Relaxed structures: amorphous SiO2/HfO2 with an oxide layer of 75% Ba and 25% Pa

Each slab has the added oxide between SiO2 below and HfO2 above. Learned potentials melted, quenched and relaxed it. DFT then relaxed only its middle, for up to 12 steps.

A slab (Ba6Hf24O107Pa2Si24), relaxed in r2SCAN:
163
Lattice="10.5 0 0 0 10.5 0 0 0 30" pbc="T T F"
O 6.786 10.088 5.349
O 4.285 0.281 5.542
O 1.712 0.873 5.477
O 9.535 0.22 5.554
O 4.627 8.132 5.608
O 7.779 2.079 5.908
O 3.583 2.873 5.901
O 4.343 5.45 5.856
O 2.183 6.984 5.924
Si 5.308 9.598 5.959
Si 8.001 0.454 6.087
Si 3.167 1.306 6.11
O 9.868 6.897 6.233
Si 0.483 0.132 6.289
Si 3.774 6.914 6.32
O 8.024 4.979 6.5
O 0.832 9.074 6.562
Si 4.42 4.039 6.684
Si 0.841 7.464 6.711
Si 7.532 3.424 6.832
O 5.934 3.531 6.89
Si 8.569 6.41 7.122
O 7.524 7.674 7.364
O 5.565 9.463 7.556
O 7.997 10.326 7.616
O 0.487 0.898 7.736
O 3.092 1.121 7.715
O 3.866 6.94 7.964
Si 7.041 9.083 8.118
O 8.294 2.97 8.183
O 3.903 4.361 8.198
O 1.005 6.893 8.235
O 9.058 6.115 8.633
Si 1.804 0.98 8.68
Si 3.947 5.738 9.071
Si 10.321 6.825 9.331
O 1.688 2.405 9.544
O 6.732 8.582 9.638
Si 8.034 2.649 9.723
O 5.466 5.993 9.68
O 2.095 10.314 9.7
O 9.846 8.306 9.774
O 2.919 5.843 10.276
O 6.68 2.308 10.364
O 0.31 5.897 10.531
Si 6.042 7.287 10.538
O 9.366 2.764 10.579
Ba 4.483 10.383 10.649
O 9.693 0.251 10.766
Si 2.12 2.531 11.111
Si 9.836 9.197 11.126
Si 1.693 5.546 11.271
O 7.29 6.616 11.395
O 4.911 7.905 11.436
O 3.606 2.188 11.498
Si 9.86 1.607 11.657
O 1.771 4.027 11.694
O 0.965 1.702 11.989
O 8.476 8.88 11.987
O 0.576 8.693 12.052
Si 8.141 7.383 12.54
O 1.739 6.46 12.628
Ba 5.418 3.542 12.834
O 9.566 6.653 12.832
O 9.153 1.665 13.065
Si 0.482 7.429 13.093
O 5.144 10.211 13.257
O 7.39 7.601 13.929
Ba 3.952 7.88 14.042
O 2.766 0.303 14.285
O 10.182 9.885 14.351
Ba 7.529 0.021 14.523
Si 4.396 0.454 14.487
Pa 0.758 1.169 14.509
O 5.892 5.544 14.507
O 0.684 7.726 14.647
O 4.908 1.988 14.659
Si 6.816 6.64 15.187
O 1.581 2.728 15.277
Si 10.435 8.848 15.752
O 4.785 10.196 15.896
O 9.642 1.577 15.998
O 6.035 7.821 16.003
O 8.057 6.334 16.214
O 8.861 9.195 16.297
O 3.048 8.091 16.443
O 0.902 10.029 16.517
O 0.116 7.678 17.019
Ba 3.574 1.874 17.087
Ba 10.126 4.806 17.195
Hf 4.761 8.538 17.525
Hf 7.933 7.926 17.621
Pa 10.028 0.912 17.923
Hf 1.785 8.293 18.025
O 6.584 9.575 18.093
O 1.072 2.407 18.195
O 8.769 2.537 18.358
O 6.223 7.05 18.423
O 3.391 9.899 18.385
O 3.533 7.221 18.653
O 8.696 6.694 19.076
O 0.922 9.87 19.215
O 3.388 3.125 19.32
O 1.147 6.585 19.344
O 8.77 9.894 19.274
O 6.513 3.215 19.665
Hf 1.417 2.917 20.131
O 10.232 4.232 20.066
Hf 6.685 10.05 20.075
O 5.088 8.815 20.24
O 10.251 1.577 20.348
Hf 8.45 2.982 20.288
Hf 6.583 6.501 20.265
O 5.061 0.955 20.357
Hf 3.078 6.442 20.39
Hf 3.494 10.075 20.393
O 4.912 5.373 20.516
Hf 9.962 6.302 20.541
Hf 4.848 3.079 20.577
Hf 10.112 9.96 20.77
O 7.681 1.177 21.015
O 2.338 1.252 21.008
O 2.192 4.704 21.027
O 7.838 5 20.969
O 2.563 8.315 21.013
O 7.415 8.252 20.989
O 10.366 8.112 21.162
O 3.712 3.024 22.608
O 8.963 3.02 22.605
O 3.712 6.523 22.607
O 8.961 6.519 22.605
O 3.712 10.021 22.607
O 8.961 10.019 22.606
O 1.183 3.02 22.804
O 6.434 3.02 22.802
O 1.184 6.522 22.802
O 6.433 6.52 22.8
O 1.184 10.022 22.803
O 6.433 10.02 22.801
Hf 2.296 1.271 23.091
Hf 7.546 1.27 23.087
Hf 2.297 4.773 23.091
Hf 7.547 4.77 23.087
Hf 2.298 8.272 23.09
Hf 7.546 8.271 23.088
Hf 4.961 3.02 24.193
Hf 10.209 3.02 24.191
Hf 4.96 6.519 24.191
Hf 10.209 6.519 24.191
Hf 4.96 10.019 24.192
Hf 10.21 10.019 24.192
O 0.854 1.27 24.615
O 3.663 1.273 24.566
O 6.105 1.27 24.614
O 8.912 1.273 24.563
O 0.853 4.77 24.613
O 3.663 4.777 24.567
O 6.105 4.769 24.613
O 8.912 4.772 24.564
O 0.854 8.271 24.615
O 3.663 8.273 24.566
O 6.106 8.269 24.611
O 8.912 8.271 24.563

A slab (Ba6Hf24O107Pa2Si24), relaxed in r2SCAN:
163
Lattice="10.5 0 0 0 10.5 0 0 0 30" pbc="T T F"
O 10.209 9.089 5.426
O 7.659 10.104 5.416
O 9.969 1.146 5.513
O 5.818 1.536 5.53
O 5.078 9.391 5.491
O 4.571 6.675 5.607
O 2.568 8.235 5.626
O 1.618 2.688 5.776
Si 9.177 10.267 5.946
Si 6.171 0 5.992
O 4.926 4.071 5.977
O 2.42 5.132 6.017
Si 4.148 8.184 6.08
Si 1.2 8.951 6.14
O 7.561 3.459 6.165
O 1.77 10.483 6.152
Si 0.911 1.338 6.282
Si 6.017 2.934 6.37
Si 4.015 5.354 6.395
Si 1.333 4.062 6.611
O 10.188 4.301 6.617
Si 8.727 3.839 7.255
O 0.701 8.116 7.444
O 6.209 0.022 7.622
O 9.097 10.41 7.586
O 4.386 8.223 7.703
O 0.667 1.459 7.882
O 5.759 2.565 7.941
O 4.184 5.686 8.004
O 1.819 3.884 8.132
O 8.077 5.046 8.116
O 8.884 2.545 8.228
Si 9.695 1.157 8.472
Si 5.887 1.155 8.732
Si 4.749 7.035 8.763
O 1.702 6.344 8.925
O 6.361 6.863 8.973
Si 0.97 7.788 8.979
Si 1.641 4.826 9.455
Si 7.392 5.609 9.452
O 4.607 0.792 9.62
O 10.004 7.939 9.59
O 6.952 1.64 9.89
O 9.79 0.599 9.989
O 1.922 8.693 9.955
O 6.746 4.362 10.233
O 0.161 4.758 10.179
O 4.112 6.913 10.22
Ba 7.834 8.879 10.282
O 2.791 4.396 10.478
O 8.427 6.241 10.539
Si 6.493 2.911 10.887
O 4.657 9.193 10.856
Si 4.578 0.25 11.179
O 4.91 2.956 11.235
Si 9.919 5.788 11.23
Si 1.459 8.318 11.475
Si 10.198 0.423 11.582
Si 4.397 7.756 11.598
O 0.62 6.914 11.656
Si 3.723 3.987 11.755
O 3.218 0.648 11.925
O 5.965 0.468 12.047
O 0.687 1.595 12.015
O 0.455 9.517 11.976
O 8.688 0.311 12.236
O 7.337 2.631 12.255
O 5.768 7.453 12.318
O 2.857 8.004 12.328
O 9.537 5.184 12.634
O 2.694 3.09 12.68
O 4.174 5.186 12.668
Si 7.297 1.065 12.835
Si 2.157 1.557 12.815
Ba 7.124 5.873 13.726
Ba 1.552 5.424 13.761
O 1.998 1.095 14.294
O 7.234 0.854 14.385
O 6.964 8.037 15.115
O 9.835 7.155 15.158
Ba 2.023 9.3 15.549
Pa 8.463 9.133 15.675
O 10.147 10.163 15.675
O 0.773 4.574 15.918
Ba 5.362 1.447 16.437
Ba 10.336 2.189 16.417
Pa 10.254 6.046 16.927
O 3.104 0.469 16.998
O 8.66 4.315 17.007
O 7.658 0.197 17.073
O 1.683 7.202 17.104
O 8.853 7.891 17.52
O 6.53 2.252 18.716
O 3.869 9.015 18.731
O 1.315 2.189 18.808
O 9.079 2.175 18.764
O 3.877 2.366 18.766
O 1.097 5.359 18.82
O 3.695 5.614 18.814
O 6.564 5.716 18.834
O 1.332 9.305 18.809
Hf 2.729 0.428 18.905
Hf 7.734 0.574 19.034
Hf 7.974 3.967 18.954
O 9.075 5.745 18.983
Hf 2.616 7.427 18.963
O 6.762 9.157 19.042
Hf 7.784 7.359 19.2
Hf 2.644 3.912 19.295
O 9.39 0.179 20.16
Hf 10.483 2.105 20.329
O 4.163 0.424 20.395
Hf 5.252 2.245 20.374
Hf 5.199 5.669 20.37
O 9.368 7.649 20.449
Hf 5.199 9.118 20.361
Hf 0.198 9.195 20.438
O 9.366 3.875 20.533
Hf 10.462 5.64 20.452
O 4.102 7.392 20.582
O 4.059 3.945 20.744
O 1.414 7.359 20.718
O 6.646 0.574 20.818
O 6.626 3.917 20.766
O 1.373 0.471 20.861
O 1.363 3.888 20.884
O 6.595 7.365 20.893
O 0.227 2.176 22.504
O 5.477 2.178 22.508
O 0.232 5.679 22.506
O 5.48 5.676 22.507
O 0.23 9.18 22.507
O 5.48 9.179 22.508
O 2.755 2.178 22.706
O 8.006 2.176 22.703
O 2.759 5.676 22.704
O 8.008 5.677 22.701
O 2.758 9.178 22.704
O 8.007 9.177 22.711
Hf 1.644 0.426 22.989
Hf 6.895 0.427 22.993
Hf 1.645 3.927 22.991
Hf 6.894 3.927 22.99
Hf 1.647 7.427 22.99
Hf 6.896 7.426 22.992
Hf 4.23 2.177 24.095
Hf 9.482 2.176 24.091
Hf 4.232 5.675 24.094
Hf 9.481 5.676 24.092
Hf 4.232 9.177 24.093
Hf 9.484 9.176 24.095
O 0.28 0.428 24.464
O 3.087 0.427 24.517
O 5.528 0.428 24.466
O 8.338 0.429 24.519
O 0.277 3.926 24.461
O 3.086 3.927 24.519
O 5.527 3.926 24.464
O 8.336 3.927 24.514
O 0.279 7.428 24.463
O 3.088 7.428 24.516
O 5.529 7.425 24.465
O 8.338 7.424 24.518

A slab (Ba6Hf24O107Pa2Si24), relaxed in r2SCAN:
163
Lattice="10.5 0 0 0 10.5 0 0 0 30" pbc="T T F"
O 7.376 3.233 5.115
O 6.539 0.26 5.523
Si 7.037 1.801 5.9
O 9.09 5.178 6.015
O 6.461 5.6 6.069
Si 7.638 4.477 6.156
O 8.537 1.467 6.428
O 4.227 7.091 6.529
O 10.352 9.984 6.484
O 5.668 2.308 6.64
O 6.605 8.215 6.587
O 0.634 2.072 6.708
O 10.481 7.232 6.743
Si 6.073 9.755 6.739
Si 5.798 6.813 6.898
O 4.453 9.65 6.876
Si 9.944 0.983 7.014
O 2.06 8.692 7.01
O 3.15 3.108 7.105
O 0.946 4.693 7.117
Si 10.15 5.696 7.14
Si 3.575 8.362 7.346
Si 0.469 8.68 7.26
Si 1.544 3.213 7.446
O 7.687 3.846 7.654
Si 4.573 2.698 7.766
O 6.627 10.364 8.155
O 5.784 6.479 8.505
O 9.738 0.863 8.615
O 9.519 5.755 8.634
O 4.537 1.378 8.722
O 5.279 3.87 8.68
O 0.088 8.867 8.842
O 3.736 7.984 8.935
O 1.504 2.949 9.034
Si 6.876 3.673 9.038
Si 5.978 0.838 9.287
O 7.002 2.09 9.456
Si 4.829 7.003 9.688
Si 10.298 10.283 9.664
O 1.21 0.431 10.087
O 7.595 4.688 10.072
Si 8.789 5.809 10.096
Si 1.718 1.947 10.329
O 8.113 7.261 10.416
O 4.169 5.74 10.476
O 5.453 0.075 10.581
O 3.242 1.71 10.752
O 5.619 7.788 10.851
O 9.347 10.259 10.949
O 5.568 3.456 11.33
Si 4.131 0.528 11.439
O 9.758 5.54 11.36
Si 7.094 7.8 11.564
O 1.013 2.587 11.671
Si 4.523 4.662 11.696
O 3.015 4.185 12.036
O 3.301 9.817 12.016
O 7.482 1.442 12.07
O 7.323 9.31 12.078
Si 8.369 0.052 12.241
Si 6.159 2.341 12.433
Ba 2.584 7.329 12.533
O 4.829 1.428 12.637
Si 1.734 3.547 12.772
O 5.052 5.45 12.973
Si 9.971 5.705 13.01
O 7.111 7.014 12.973
O 0.802 4.759 13.228
O 10.47 7.167 13.455
O 9.114 0.036 13.652
O 6.534 3.196 13.718
O 8.737 5.064 13.847
O 2.182 2.774 14.152
Hf 6.728 5.214 14.175
Ba 3.216 0.229 14.438
O 5.845 10.396 14.373
O 3.869 8.158 14.479
Pa 5.963 8.524 14.642
Ba 8.335 2.075 15.315
O 6.06 6.658 15.454
Ba 9.954 8.788 15.463
Si 2.477 3.365 15.705
O 3.747 4.378 15.719
O 6.799 4.234 16.011
O 1.133 4.045 16.228
O 7.424 9.144 16.297
O 1.683 9.853 16.472
O 3.07 2.074 16.591
O 4.502 9.706 16.776
O 6.25 1.607 16.861
Pa 5.27 3.503 17.183
Ba 3.455 7.005 17.166
O 9.971 2.245 17.526
Hf 6.302 10.136 17.603
Hf 2.893 0.173 17.681
Hf 0.139 4.138 18.019
O 1.329 5.817 18.437
O 4.449 4.96 18.496
O 7.931 0.35 18.727
O 8.992 4.927 18.707
O 6.418 3.55 18.971
O 10.348 9.556 19.005
O 5.024 0.799 19.084
Hf 9.832 1.007 19.073
O 1.637 1.086 19.069
O 5.926 8.771 19.166
O 3.049 9.205 19.19
O 0.902 3.615 19.818
Hf 6.815 1.741 19.927
O 8.748 2.422 20.115
Ba 8.38 8.106 20.329
Hf 1.365 5.784 20.394
Hf 1.354 9.537 20.383
Hf 4.798 9.807 20.437
O 3.662 2.939 20.493
Hf 4.992 4.442 20.527
O 0.906 7.681 20.549
Hf 8.283 4.366 20.554
Hf 1.929 2.173 20.77
O 6.733 5.688 20.968
O 6.522 0.169 21.139
O 0.119 0.667 21.05
O 9.948 5.53 21.134
O 3.285 5.661 21.057
O 3.034 0.326 21.157
O 6.55 3.115 21.295
O 1.434 4.287 22.742
O 4.928 4.288 22.741
O 8.431 4.292 22.736
O 1.429 9.538 22.738
O 4.937 9.539 22.737
O 8.428 9.54 22.739
O 1.43 1.563 22.939
O 4.934 1.563 22.932
O 8.432 1.568 22.923
O 1.434 6.813 22.934
O 4.931 6.815 22.93
O 8.431 6.815 22.931
Hf 6.684 0.448 23.221
Hf 3.181 0.45 23.221
Hf 10.179 0.45 23.222
Hf 3.182 5.698 23.226
Hf 6.68 5.7 23.221
Hf 10.181 5.701 23.221
Hf 1.431 3.036 24.326
Hf 4.933 3.032 24.323
Hf 8.431 3.034 24.318
Hf 1.432 8.284 24.322
Hf 4.933 8.284 24.321
Hf 8.431 8.285 24.323
O 3.183 1.885 24.749
O 6.686 1.883 24.746
O 10.177 1.886 24.749
O 3.181 4.326 24.7
O 6.68 4.325 24.692
O 10.18 4.328 24.693
O 3.183 7.136 24.749
O 6.68 7.134 24.748
O 10.181 7.136 24.747
O 3.182 9.577 24.69
O 6.681 9.576 24.697
O 10.176 9.577 24.694

A slab (Ba6Hf24O107Pa2Si24), relaxed in r2SCAN:
163
Lattice="10.5 0 0 0 10.5 0 0 0 30" pbc="T T F"
O 6.931 1.698 5.339
O 6.355 4.455 5.569
O 7.755 9.486 5.564
O 8.863 3.273 5.689
O 6.727 7.056 5.839
O 9.401 7.14 5.926
Si 7.271 3.165 5.984
Si 6.895 0.259 6.141
O 5.298 10.439 6.143
O 0.881 2.665 6.176
Si 8.002 7.991 6.225
O 4.234 6.1 6.254
Si 5.842 5.8 6.384
O 1.516 6.285 6.392
O 3.029 1.208 6.761
Si 10.006 3.238 6.826
O 3.01 3.944 6.784
Si 10.464 6.344 6.933
Si 2.876 5.554 6.977
Si 2.219 2.569 7.095
Si 4.367 0.51 7.347
O 10.113 4.796 7.271
O 7.133 3.147 7.596
O 7.339 0.576 7.7
O 8.03 8.326 7.81
O 6.109 5.636 7.971
O 9.803 2.257 8.144
O 5.075 1.674 8.249
O 4.183 9.731 8.309
O 10.271 7.116 8.356
Si 6.678 1.872 8.467
O 2.779 5.827 8.577
O 1.797 2.549 8.675
Si 8.895 7.682 9.015
Si 0.421 1.864 9.231
O 0.461 0.271 9.379
Si 6.376 6.36 9.387
O 5.635 7.802 9.371
O 7.961 6.524 9.616
Si 4.437 8.839 9.653
O 7.05 2.061 10.001
Si 2.485 6.409 10.072
O 3.129 7.932 10.107
O 9.407 8.702 10.122
O 0.273 2.619 10.64
O 5.844 5.45 10.59
Si 10.212 10 10.656
O 1.031 6.447 10.809
O 8.949 0.508 10.948
O 4.858 9.827 10.872
O 3.266 5.338 11.018
Si 7.778 1.491 11.33
Si 4.724 5.379 11.758
O 0.799 9.869 11.785
Ba 2.933 2.503 12.083
O 8.55 2.747 12.091
Si 10.199 2.929 12.13
Si 0.168 6.047 12.186
O 9.12 6.46 12.221
O 6.613 0.857 12.254
O 0.24 4.423 12.394
Si 5.337 10.322 12.386
O 4.878 4.051 12.592
O 4.674 6.775 12.602
O 4.081 0.518 13.072
Ba 2.467 8.672 13.123
O 0.479 1.99 13.163
O 5.776 9.021 13.245
O 9.047 9.411 13.178
O 0.739 6.79 13.514
Si 5.493 7.512 13.832
O 6.901 6.788 14.033
Ba 6.962 3.882 14.132
Pa 8.966 7.666 14.109
Pa 10.009 0.411 14.596
O 8.737 1.932 14.925
O 4.463 7.549 15.081
O 0.861 9.464 15.078
O 8.516 9.411 15.626
O 4.996 3.201 15.713
O 9.162 6.495 15.777
Ba 4.607 0.837 16.723
O 10.474 0.981 16.676
O 7.494 3.73 16.697
O 6.073 9.152 16.691
O 6.335 6.008 16.771
Ba 1.258 6.276 16.78
Si 7.616 9.669 16.983
Hf 8.989 2.406 17.112
Hf 5.002 7.526 17.14
O 9.918 4.271 17.202
O 7.577 0.754 17.3
Hf 5.545 4.114 17.284
Hf 8.34 5.547 17.436
O 3.817 5.234 17.71
O 3.322 8.242 17.938
Hf 1.056 10.207 17.924
O 2.418 1.169 18.074
O 8.166 8.67 18.106
O 0.726 8.266 18.305
O 5.405 2.572 18.521
O 9.38 6.441 18.872
O 9.223 2.421 19.026
O 7.129 4.862 19.11
O 5.816 7.42 19.059
Si 3.188 4.899 19.223
O 10.075 10.289 19.234
O 2.352 3.536 19.367
O 2.089 6.075 19.398
O 5.295 10.448 19.475
Hf 9.413 8.289 19.66
Hf 2.369 8.077 19.908
O 2.088 10.057 19.867
Hf 2.376 1.587 20.111
Hf 5.858 1.683 20.184
O 4.437 4.998 20.239
Ba 10.452 4.659 20.323
Hf 6.164 5.92 20.372
Hf 6.061 8.94 20.448
Hf 9.203 1.088 20.474
O 7.829 10.021 20.54
O 0.579 2.03 20.919
O 7.569 7.463 20.904
O 0.551 7.806 20.882
O 4.209 7.991 20.937
O 4.119 2.136 20.95
O 7.593 2.298 20.976
O 2.393 0.945 22.572
O 5.896 0.946 22.571
O 9.391 0.94 22.569
O 2.388 6.194 22.57
O 5.894 6.196 22.567
O 9.397 6.189 22.568
O 2.394 3.47 22.76
O 5.893 3.472 22.758
O 9.393 3.465 22.764
O 2.394 8.72 22.761
O 5.893 8.722 22.759
O 9.395 8.717 22.761
Hf 7.642 7.604 23.048
Hf 0.644 2.352 23.052
Hf 4.143 2.355 23.053
Hf 7.642 2.352 23.054
Hf 0.643 7.6 23.054
Hf 4.142 7.606 23.05
Hf 5.893 4.939 24.149
Hf 2.393 4.938 24.152
Hf 9.393 4.937 24.152
Hf 2.394 10.187 24.153
Hf 5.894 10.188 24.152
Hf 9.393 10.186 24.152
O 0.641 0.977 24.524
O 4.144 0.98 24.523
O 7.644 0.979 24.528
O 0.641 6.228 24.529
O 4.142 6.23 24.52
O 7.643 6.231 24.52
O 0.645 3.787 24.578
O 4.144 3.789 24.578
O 7.64 3.789 24.578
O 0.644 9.036 24.58
O 4.144 9.038 24.58
O 7.642 9.038 24.575

A slab (Ba6Hf24O107Pa2Si24), relaxed in r2SCAN:
163
Lattice="10.5 0 0 0 10.5 0 0 0 30" pbc="T T F"
O 0.493 5.216 5.27
O 2.573 7.153 5.458
O 10.473 7.84 5.713
O 10.097 2.412 5.874
Si 1.056 6.641 5.896
O 5.292 7.533 5.978
O 3.752 9.564 6.01
O 7.954 8.522 6.123
Si 0.107 3.94 6.262
O 7.368 5.939 6.338
Si 3.743 7.962 6.31
O 5.491 1.182 6.477
Si 6.806 7.455 6.594
O 10.063 10.273 6.6
O 2.925 1.389 6.749
Si 9.496 8.738 6.666
Si 4.159 0.345 6.902
O 8.011 1.134 7.01
Si 9.605 1.288 6.982
O 1.523 3.655 6.966
O 6.892 3.44 7.131
O 9.396 4.462 7.2
Si 6.64 1.864 7.408
Si 7.82 4.749 7.363
O 1.114 6.364 7.488
Si 2.595 2.684 7.64
O 3.295 7.754 7.875
O 3.906 3.559 7.959
O 6.683 7.696 8.205
O 9.544 8.254 8.227
O 5.128 5.672 8.427
O 4.412 10.347 8.439
O 10.08 1.79 8.476
Si 2.109 6.927 8.62
O 7.615 5.301 8.882
O 6.284 1.548 8.973
O 0.924 10.167 9.046
O 2.072 2.208 9.076
Si 4.027 4.717 9.08
Si 6.416 6.373 9.09
O 2.673 5.58 9.345
Si 0.792 1.24 9.428
Si 0.038 8.83 9.396
Si 5.31 0.436 9.67
O 1.224 7.746 9.698
O 6.162 9.765 10.392
O 4.597 4.334 10.562
O 6.104 6.563 10.65
O 9.508 9.168 10.569
O 4.346 1.11 10.808
O 0.512 1.393 11.002
Si 5.224 5.55 11.648
Ba 8.034 3.346 11.707
Si 6.62 10.146 11.944
O 7.101 1.121 12.015
O 10.264 4.713 12.075
Si 9.334 8.9 12.172
O 2.478 0.046 12.279
O 3.914 6.211 12.258
Si 4.023 0.675 12.354
Ba 2.274 4.091 12.366
O 9.672 7.341 12.359
Si 0.952 0.72 12.466
O 7.751 9.113 12.532
O 6.21 4.888 12.691
O 10.481 9.933 12.775
O 5.115 9.97 12.75
Si 10.172 5.951 13.078
O 4.002 1.829 13.463
O 0.988 1.917 13.484
Ba 2.842 8.108 13.509
O 1.126 6.277 13.758
O 7.876 3.011 14.222
O 9.276 5.691 14.432
O 8.795 0.696 14.876
O 9.602 8.616 14.906
Si 7.658 1.825 15.24
Ba 6.809 5.037 15.286
O 6.163 1.194 15.392
Hf 4.132 1.448 15.547
O 3.397 10.136 15.506
Ba 0.187 2.91 15.667
Si 9.492 10.011 15.747
O 4.562 6.501 15.922
O 2.001 7.907 15.936
Pa 10.439 6.964 15.954
Ba 5.902 8.864 15.967
O 2.859 2.852 16.127
O 0.47 10.431 16.223
O 1.064 5.428 16.457
O 8.112 2.48 16.687
O 8.372 6.645 16.831
O 8.39 9.671 16.898
Hf 2.21 9.608 17.155
Pa 3.245 6.143 17.39
O 4.157 1.089 17.64
O 4.496 4.372 17.813
O 3.721 8.325 17.936
O 0.824 8.276 18.023
Hf 2.977 2.69 18.198
O 1.6 1.105 18.25
O 6.602 0.979 18.445
O 6.462 8.144 18.364
O 1.99 4.484 18.508
O 7.116 4.565 18.491
Hf 7.928 2.612 18.7
Hf 7.902 6.517 18.76
Hf 7.79 9.821 18.812
O 9.818 3.147 19.069
O 9.029 0.786 19.331
O 9.741 5.983 19.268
O 4.184 6.278 19.481
O 8.82 8.287 19.579
Hf 5.407 4.556 19.735
O 4.184 2.78 19.847
Hf 4.976 8.17 19.796
Hf 5.149 0.969 19.872
Hf 0.409 1.133 19.862
Hf 0.561 4.568 19.877
Hf 0.261 7.915 19.88
O 3.993 9.89 20.008
O 1.471 2.756 20.433
O 6.694 2.811 20.354
O 6.572 6.295 20.359
O 1.457 6.369 20.426
O 1.048 9.776 20.353
O 6.508 9.785 20.41
O 0.133 1.051 22.023
O 5.383 1.054 22.027
O 0.134 4.553 22.019
O 5.383 4.558 22.029
O 0.132 8.052 22.02
O 5.382 8.054 22.029
O 2.663 1.051 22.226
O 7.912 1.05 22.213
O 2.664 4.549 22.223
O 7.913 4.551 22.214
O 7.909 8.048 22.221
O 2.663 8.052 22.224
Hf 1.55 2.8 22.508
Hf 6.798 2.8 22.504
Hf 1.55 6.3 22.505
Hf 6.795 6.298 22.512
Hf 1.549 9.8 22.508
Hf 6.798 9.8 22.507
Hf 9.383 1.048 23.605
Hf 4.137 1.05 23.614
Hf 9.386 4.548 23.604
Hf 4.135 4.55 23.615
Hf 9.386 8.047 23.606
Hf 4.135 8.051 23.616
O 0.181 2.803 23.979
O 2.99 2.801 24.04
O 5.433 2.804 23.981
O 8.239 2.798 24.028
O 0.181 6.298 23.976
O 2.989 6.301 24.035
O 5.432 6.301 23.991
O 8.24 6.296 24.034
O 0.182 9.797 23.979
O 2.991 9.801 24.039
O 5.434 9.803 23.985
O 8.241 9.801 24.029

A slab (Ba6Hf24O107Pa2Si24), relaxed in r2SCAN:
163
Lattice="10.5 0 0 0 10.5 0 0 0 30" pbc="T T F"
O 1.396 0.926 5.455
O 4.021 1.155 5.496
O 2.792 8.955 5.501
O 6.609 2.054 5.65
O 0.823 3.657 5.76
Si 2.76 0.124 5.915
O 9.337 1.757 5.902
O 4.731 3.863 6.025
O 4.261 6.503 5.952
Si 0.438 2.083 6.145
Si 5.057 2.26 6.183
O 1.676 6.366 6.349
Si 2.963 7.455 6.332
O 9.622 5.495 6.561
Si 7.914 2.068 6.655
Si 0.707 5.04 6.698
Si 5.08 5.308 6.75
O 6.716 5.609 6.762
Si 8.201 5.135 7.332
O 8.079 3.522 7.359
O 2.84 0.066 7.534
O 0.707 1.94 7.727
O 7.493 1.018 7.846
O 5.08 1.998 7.795
O 3.342 8.028 7.809
O 5.368 9.921 8.109
O 1.086 4.467 8.211
O 4.499 5.243 8.279
Si 3.788 9.513 8.302
Si 6.01 0.874 8.525
O 8.447 5.785 8.789
Si 0.792 3.009 8.93
O 9.99 2.529 9.791
Si 3.826 5.59 9.762
O 3.7 9.779 9.869
O 2.232 6.052 9.97
O 6.163 1.326 10.058
O 1.959 2.854 10.096
Si 8.516 5.128 10.276
O 7.663 3.729 10.354
O 4.754 6.754 10.4
O 1.445 8.655 10.446
O 10.258 10.401 10.445
O 10.131 5.079 10.508
O 3.961 4.295 10.772
Si 9.875 1.378 10.916
Si 7.063 2.348 11.004
O 9.02 8.363 10.952
Si 0.977 5.866 11.09
Si 2.768 9.306 11.06
Si 0.008 8.935 11.262
O 8.343 1.415 11.441
Si 2.632 3.566 11.426
O 7.79 6.074 11.37
O 6.437 8.391 11.545
Si 5.057 7.512 11.811
O 2.425 0.16 11.895
Si 7.883 7.628 11.859
O 0.433 7.102 11.984
O 1.646 4.715 12.066
O 3.761 8.515 12.064
O 0.262 1.652 12.284
O 6.179 2.525 12.289
O 3.062 2.777 12.775
O 0.282 9.565 12.81
Si 1.187 0.468 12.925
Ba 4.771 0.575 13.029
O 5.26 6.707 13.142
O 8.234 7.773 13.399
Ba 5.413 4.36 13.711
Ba 8.348 10.424 13.929
O 1.776 0.801 14.369
Ba 10.181 6.271 14.493
Hf 2.418 2.832 14.909
O 0.441 3.135 14.941
O 7.815 4.786 14.857
O 7.353 2.043 15.038
O 4.306 2.016 15.172
O 5.936 10.174 15.34
Ba 6.571 7.543 15.464
Si 7.644 3.48 15.746
O 3.017 7.342 15.677
O 2.782 4.673 15.819
O 9.535 0.379 15.982
O 9.025 8.239 16.043
O 5.159 5.651 16.307
Si 3.58 6.044 16.329
Hf 5.741 1.323 16.351
Hf 10.464 2.021 16.528
O 6.263 3.395 16.66
O 2.026 2.254 16.822
O 8.854 3.336 16.835
Ba 2.428 9.595 16.805
Pa 9.26 9.348 17.703
O 0.489 8.192 17.935
O 7.17 0.589 18.036
O 4.434 0.653 17.954
O 3.495 5.9 18.027
O 0.323 0.47 18.087
O 7.164 8.381 18.112
Hf 5.664 4.66 18.199
O 7.494 5.695 18.164
O 4.221 8.404 18.176
O 0.264 5.477 18.269
O 0.18 3.008 18.361
Pa 2.06 4.173 18.406
O 4.156 3.316 18.699
Hf 5.685 9.566 18.735
Hf 8.976 4.265 18.789
O 6.987 3.359 19.133
Hf 0.453 7.053 19.665
O 9.161 8.07 19.699
Hf 0.363 1.493 19.812
Hf 3.737 1.542 19.754
Hf 7.53 1.577 19.832
Hf 7.398 7.033 19.756
Hf 3.826 7.168 19.785
O 2.06 2.779 19.993
O 5.547 5.675 20.024
O 2.126 8.053 20.043
O 2.2 0.344 20.188
O 9.117 0.272 20.174
O 9.172 2.775 20.155
O 2.148 5.501 20.173
O 5.623 0.577 20.256
O 9.049 5.612 20.286
O 5.685 8.252 20.263
O 0.376 1.485 21.892
O 3.886 1.485 21.894
O 7.376 1.486 21.895
O 0.38 6.737 21.891
O 3.884 6.734 21.893
O 7.378 6.736 21.893
O 0.38 4.205 22.081
O 3.882 4.204 22.083
O 7.385 4.206 22.085
O 0.376 9.457 22.095
O 3.88 9.456 22.092
O 7.374 9.455 22.093
Hf 2.128 0.068 22.376
Hf 5.628 0.072 22.381
Hf 9.125 0.069 22.378
Hf 2.132 5.319 22.369
Hf 5.633 5.322 22.369
Hf 9.132 5.32 22.371
Hf 0.378 2.733 23.475
Hf 3.88 2.733 23.476
Hf 7.38 2.734 23.478
Hf 0.377 7.979 23.481
Hf 3.879 7.98 23.481
Hf 7.375 7.98 23.482
O 2.128 1.434 23.848
O 2.128 6.68 23.847
O 9.129 6.682 23.849
O 5.629 1.437 23.857
O 9.126 1.434 23.851
O 2.129 3.875 23.894
O 5.631 3.88 23.896
O 9.133 3.878 23.9
O 5.629 6.683 23.851
O 2.128 9.123 23.904
O 5.625 9.127 23.91
O 9.124 9.124 23.905
